Relaxed structures: amorphous Fe68B23Nb9

A learned potential made each cell by melting and quenching, and DFT then relaxed it at 0 K.

A cell of the glass, with its volume free (23 B, 68 Fe and 9 Nb atoms), relaxed in r2SCAN:
100
Lattice="10.2928 0 0 0 10.2928 0 0 0 10.2928" pbc="T T T"
Fe 2.089 8.814 0.113
Fe 4.19 7.456 0.206
Fe 8.133 1.985 0.297
Fe 8.955 4.489 0.312
Fe 0.237 6.527 0.576
Fe 9.982 10.216 0.561
Nb 0.608 2.309 0.734
Fe 8.414 8.099 0.728
Fe 3.452 5.168 0.808
Fe 4.678 9.862 0.782
B 0.446 8.494 1.439
Fe 7.194 10.182 1.389
Fe 6.829 3.724 1.532
Fe 5.409 1.779 1.696
Fe 1.802 0.015 1.808
B 9.047 1.173 1.842
Fe 2.963 2.793 1.774
B 4.751 3.819 1.999
Fe 6.025 7.926 1.989
B 3.671 0.785 2.094
Fe 0.828 4.832 2.123
Fe 8.123 5.934 2.052
Fe 2.121 7.087 2.079
B 4.159 6.782 2.219
Fe 9.221 3.348 2.453
Fe 3.617 8.845 2.608
Fe 5.643 5.491 2.709
Fe 9.363 9.536 2.708
B 8.011 7.966 2.772
Fe 10.048 7.139 2.885
Fe 3.277 4.907 3.113
Fe 0.276 1.211 3.151
Fe 7.565 1.641 3.17
Fe 5.193 0.262 3.516
Fe 1.494 3.156 3.73
Fe 7.396 4.191 3.835
B 5.305 8.509 3.865
Fe 2.813 0.873 3.991
Fe 7.155 9.476 3.971
Nb 4.83 3.009 4.218
Fe 9.562 5.173 4.298
Nb 1.368 8.87 4.292
Fe 1.564 5.901 4.442
Fe 6.882 6.941 4.352
B 3.788 9.297 4.602
Nb 3.967 6.815 4.73
Fe 8.946 8.153 4.656
Fe 9.38 2.639 4.805
B 5.745 5.175 4.849
Fe 9.269 0.242 4.994
B 1.006 1.038 5.025
B 2.719 4.285 5.086
B 0.139 7.097 5.276
Fe 6.881 1.267 5.398
B 0.85 4.051 5.483
Fe 2.492 2.42 5.904
Fe 5.397 8.809 5.896
Fe 4.31 0.694 5.955
Fe 6.96 3.955 6.094
B 3.296 8.634 6.131
B 0.374 5.665 6.219
Fe 8.626 6.451 6.301
Fe 4.379 4.423 6.405
Fe 7.643 8.911 6.4
B 5.535 2.384 6.633
Fe 1.999 10.192 6.559
Fe 9.36 4.123 6.726
Fe 1.707 7.406 6.741
B 8.385 0.52 6.816
Fe 6.242 6.355 6.805
Fe 10.044 9.029 6.983
Nb 0.148 1.679 7.082
Fe 6.188 0.345 7.493
Nb 1.924 4.457 7.481
Fe 4.084 7.11 7.481
Fe 7.741 2.334 7.796
B 6.042 8.364 7.758
Fe 3.841 2.196 7.982
Fe 5.846 3.802 8.173
B 1.584 8.805 8.248
Fe 7.93 5.029 8.338
Fe 10.165 6.019 8.307
Fe 7.952 7.596 8.383
Nb 3.876 9.511 8.401
B 1.696 2.491 8.838
Fe 4.036 5.164 8.789
Fe 9.831 3.236 8.887
Fe 1.151 0.362 8.997
Nb 8.349 10.204 9.015
Fe 2.209 6.809 9.131
Fe 10.196 8.244 9.311
Fe 5.904 1.286 9.631
B 2.951 3.351 9.692
B 7.136 3.545 9.713
Fe 6.223 8.741 9.732
B 8.713 6.416 9.861
Fe 1.355 4.592 10.03
Nb 6.344 5.947 10.137
Fe 3.19 1.239 10.204
Fe 4.9 3.391 10.281

A cell of the glass, with its volume free (23 B, 68 Fe and 9 Nb atoms), relaxed in r2SCAN:
100
Lattice="10.3003 0 0 0 10.3003 0 0 0 10.3003" pbc="T T T"
B 9.419 0.418 0.041
Fe 5.858 3.034 0.099
B 1.692 3.492 0.157
B 1.265 8.882 0.209
Fe 10.255 4.539 0.374
Fe 2.82 7.493 0.438
B 4.809 1.154 0.607
Fe 1.014 0.647 0.696
B 4.451 6.247 0.673
Fe 3.11 2.229 0.753
B 8.768 7.676 0.784
Fe 5.039 8.852 0.765
Fe 7.787 9.668 0.796
Fe 0.499 6.923 0.9
Fe 8.356 5.671 1.079
Fe 8.425 3.346 1.566
Fe 6.53 1.21 1.707
Fe 10.065 9.194 1.731
Nb 2.479 5.02 1.768
Fe 5.633 4.992 1.765
Fe 0.675 2.74 1.916
Nb 6.737 7.305 1.93
B 2.418 0.961 2.13
Fe 2.166 9.101 2.219
Fe 4.82 2.84 2.281
B 6.329 9.604 2.321
Fe 9.114 1.094 2.43
Fe 4.341 0.18 2.609
Fe 4.01 7.104 2.604
B 0.849 0.566 2.758
Fe 10.278 4.942 2.858
Fe 9.232 7.21 2.965
Fe 2.612 2.737 3.35
B 9.246 3.047 3.44
Fe 7.822 5.073 3.431
Fe 8.079 9.283 3.396
Fe 7.186 2.746 3.566
B 5.619 6.08 3.642
B 5.845 4.275 3.69
Fe 1.768 6.999 3.717
Fe 5.604 8.558 3.851
B 3.429 8.752 3.857
Fe 6.501 0.607 4.038
Fe 2.493 0.442 4.182
Fe 0.118 9.557 4.198
Fe 0.488 2.036 4.346
Fe 4.922 2.344 4.591
Nb 3.876 4.851 4.615
Fe 9.762 6.192 5.038
Fe 1.298 4.369 5.125
B 9.147 8.207 5.126
Nb 7.133 6.951 5.229
Fe 4.209 7.334 5.212
Fe 8.562 1.492 5.293
Fe 9.145 3.885 5.378
Fe 2.086 8.758 5.563
Nb 4.535 10.046 5.551
B 1.15 0.546 5.677
Fe 6.654 3.973 5.66
Fe 7.671 9.582 5.726
Nb 2.707 2.353 6.049
B 0.364 7.664 6.103
B 4.764 3.463 6.428
Fe 2.369 6.391 6.376
Fe 6.22 1.484 6.644
Fe 10.2 9.658 6.642
Fe 0.159 1.99 6.946
Fe 5.188 5.872 6.939
Fe 0.242 5.705 7.127
Fe 2.497 0.155 7.271
B 1.128 3.832 7.349
Fe 8.055 5.253 7.258
Fe 8.799 7.798 7.283
Fe 6.145 8.862 7.338
Fe 8.219 2.765 7.509
Fe 3.223 4.393 7.48
Fe 3.8 8.31 7.601
B 6.914 6.913 7.717
B 4.602 10.281 7.863
Fe 5.915 3.917 8.081
Nb 8.269 0.224 8.158
B 9.836 4.094 8.222
Nb 1.355 7.883 8.336
Fe 4.396 2.033 8.504
B 5.459 7.377 8.539
B 6.637 2.069 8.668
Fe 0.655 0.193 8.775
Fe 2.033 2.351 8.761
Fe 3.762 6.365 8.944
Fe 1.574 5.196 9.118
Fe 9.275 6.267 9.194
Fe 5.94 0.235 9.432
Fe 8.029 4.074 9.496
Fe 7.274 8.073 9.462
Fe 10.07 2.364 9.594
Fe 9.649 8.745 9.624
Fe 6.205 5.765 9.666
Nb 3.17 10.111 9.802
Fe 3.834 4.217 9.973
Fe 7.905 1.732 10.246

A cell of the glass, with its volume free (23 B, 68 Fe and 9 Nb atoms), relaxed in r2SCAN:
100
Lattice="10.3158 0 0 0 10.3158 0 0 0 10.3158" pbc="T T T"
Fe 1.626 5.694 0.015
Fe 8.047 9.18 0.03
B 2.892 0.962 0.222
Fe 2.365 3.189 0.592
Fe 6.334 3.949 0.589
B 4.972 8.01 0.61
Fe 2.745 7.848 0.691
B 9.187 7.658 0.793
Fe 6.948 7.009 0.908
Fe 0.259 9.45 0.894
B 2.308 9.845 0.892
Fe 6.751 0.941 1.28
B 0.23 2.623 1.287
Fe 4.435 1.966 1.404
B 7.977 4.978 1.395
Fe 9.267 0.986 1.591
Fe 10.127 4.564 1.63
Fe 4.379 4.372 1.874
Fe 0.627 7.116 1.87
Fe 4.215 9.784 2.036
Fe 1.633 1.126 2.052
Fe 8.157 3.096 2.218
Fe 2.406 5.538 2.189
B 1.38 3.484 2.406
Fe 8.72 8.876 2.437
B 6.094 2.825 2.525
Fe 4.401 7.133 2.462
B 2.96 2.857 2.629
Fe 8.776 6.437 2.593
Fe 1.99 9.106 2.948
Fe 6.334 8.605 3.044
Nb 6.46 5.245 3.146
B 10.307 0.024 3.171
Fe 7.896 0.634 3.543
Fe 5.525 0.885 3.68
Nb 10.177 2.404 3.728
Fe 0.339 5.368 3.825
B 4.158 5.39 3.816
Fe 3.21 1.225 3.947
Fe 4.608 3.271 3.987
Fe 2.369 4.148 4.148
Fe 2.616 6.851 4.207
Fe 7.207 2.905 4.396
Fe 3.996 9.068 4.395
Nb 0.059 8.089 4.465
B 8.173 9.041 4.473
Fe 7.577 7.105 4.64
Fe 1.227 0.315 4.893
Fe 5.136 6.917 5.09
B 6.769 1.31 5.412
B 0.581 3.942 5.397
Nb 6.309 9.472 5.742
Nb 8.937 0.589 5.923
B 0.359 2.205 5.947
Fe 2.47 2.658 5.949
Fe 8.914 3.368 5.98
Fe 3.791 4.862 5.971
Fe 2.192 8.544 6.047
Fe 4.988 2.237 6.072
Nb 6.407 4.7 6.07
Nb 9.236 5.847 6.141
Fe 1.52 5.894 6.102
Fe 3.438 0.34 6.298
B 3.398 6.904 6.294
Fe 8.793 8.414 6.387
B 0.351 9.361 6.51
Fe 6.833 7.181 6.99
Fe 7.142 2.332 7.243
B 0.383 7.704 7.179
Fe 1.171 0.874 7.263
Fe 4.342 8.523 7.253
Fe 0.753 3.654 7.398
Fe 5.296 0.443 7.825
Fe 4.778 6.268 7.752
B 7.624 9.074 7.882
Fe 9.483 1.887 8.143
Fe 8.729 4.385 8.225
Fe 5.162 3.973 8.294
Fe 0.392 5.813 8.272
Fe 2.475 7.024 8.274
Fe 2.793 4.625 8.449
Fe 9.791 9.649 8.397
Nb 3.226 2.058 8.578
Fe 8.654 7.343 8.602
Fe 7.42 0.521 8.829
B 7.037 3.548 8.93
Nb 2.303 9.604 8.854
Fe 6.818 5.658 9.084
Fe 6.117 8.182 9.099
B 4.082 7.907 9.331
Fe 5.77 2.047 9.583
Fe 0.475 7.731 9.634
Fe 0.393 3.713 9.661
B 9.154 0.595 9.905
Fe 0.764 1.315 9.962
Fe 4.691 10.034 10.026
B 4.263 3.663 10.137
Fe 8.511 2.684 10.203
Fe 4.405 5.897 10.237
Fe 9.218 5.786 10.279

A cell of the glass, with its volume free (23 B, 68 Fe and 9 Nb atoms), relaxed in r2SCAN:
100
Lattice="10.3034 0 0 0 10.3034 0 0 0 10.3034" pbc="T T T"
Nb 6.244 6.906 0.004
Fe 9.369 5.359 0.32
Fe 1.88 8.975 0.489
Fe 2.705 3.138 0.655
Fe 6.836 4.427 0.726
Fe 1.721 5.992 0.695
Nb 8.907 2.523 0.791
Fe 4.09 5.373 0.826
Fe 9.616 9.655 0.906
Fe 5.927 1.448 1.02
Fe 7.152 9.423 1.131
Fe 1.169 0.984 1.362
Fe 8.183 7.225 1.498
Fe 4.401 9.577 1.551
Fe 0.52 3.909 1.808
B 4.586 7.102 1.805
B 3.503 1.419 1.866
Fe 0.221 7.388 1.884
Fe 4.573 3.428 2.109
B 2.514 4.599 2.12
Fe 2.615 7.766 2.392
B 0.838 9.291 2.406
B 10.195 2.051 2.61
Fe 8.606 5.08 2.591
Fe 6.92 3.043 2.726
Fe 6.037 5.578 2.669
B 6.121 10.168 2.709
Fe 8.02 0.856 2.78
Fe 5.698 8.099 3.14
Fe 8.722 8.814 3.123
Fe 2.623 10.137 3.234
Fe 3.737 5.617 3.334
Nb 2.13 2.652 3.392
B 9.403 6.81 3.441
Fe 4.942 1.359 3.48
Fe 1.099 5.635 3.534
Fe 0.041 0.446 3.709
Fe 9.709 3.493 3.939
Fe 7.448 6.93 4.183
Fe 7.393 4.446 4.543
Fe 3.163 7.498 4.643
Nb 0.584 8.23 4.588
Fe 6.826 9.702 4.598
B 6.23 2.723 4.666
Fe 4.533 3.68 4.683
Fe 4.4 9.531 4.884
B 8.865 9.824 4.931
B 1.549 0.239 5.005
Nb 8.198 1.814 5.206
Fe 9.537 5.776 5.218
Fe 5.323 5.987 5.223
B 0.908 4.198 5.312
B 5.914 7.991 5.439
Fe 3.216 1.416 5.512
B 2.549 3.395 5.497
Fe 0.61 2.027 5.587
Fe 5.595 1.284 5.941
B 7.654 5.803 6.045
Fe 3.016 5.401 6.106
Fe 8.209 8.103 6.127
B 1.96 7.226 6.364
Fe 10.236 10.141 6.439
Fe 9.216 3.783 6.52
Fe 2.196 9.257 6.507
Fe 4.07 7.69 6.747
B 4.047 10.291 6.829
Fe 7.831 0.054 6.939
Nb 6.351 3.948 6.873
Fe 0.793 5.585 6.993
Fe 3.921 3.381 7.111
Fe 5.824 9.239 7.146
Fe 1.515 3.282 7.266
Fe 0.093 7.837 7.307
Fe 6.361 6.857 7.364
B 7.485 1.983 7.501
Fe 2.378 1.074 7.736
Fe 9.612 1.661 7.937
Nb 8.562 5.958 8.191
Fe 4.498 5.727 8.275
Nb 5.307 1.407 8.408
Fe 2.156 7.232 8.488
B 4.972 7.854 8.585
Fe 3.521 9.393 8.642
Fe 9.976 3.959 8.689
Fe 0.829 9.849 8.837
B 3.131 2.66 8.889
Fe 2.468 4.718 8.949
B 6.464 5.098 8.895
Nb 8.187 8.769 8.921
Fe 7.585 3.305 9.067
B 0.58 5.81 9.107
Fe 7.758 0.848 9.42
Fe 1.119 2.249 9.512
Fe 4.937 3.699 9.59
Fe 5.605 9.512 9.742
Fe 10.284 7.651 9.834
B 9.918 0.847 9.879
Fe 3.291 0.888 10.149
B 0.883 4.26 10.197
Fe 3.682 7.544 10.258
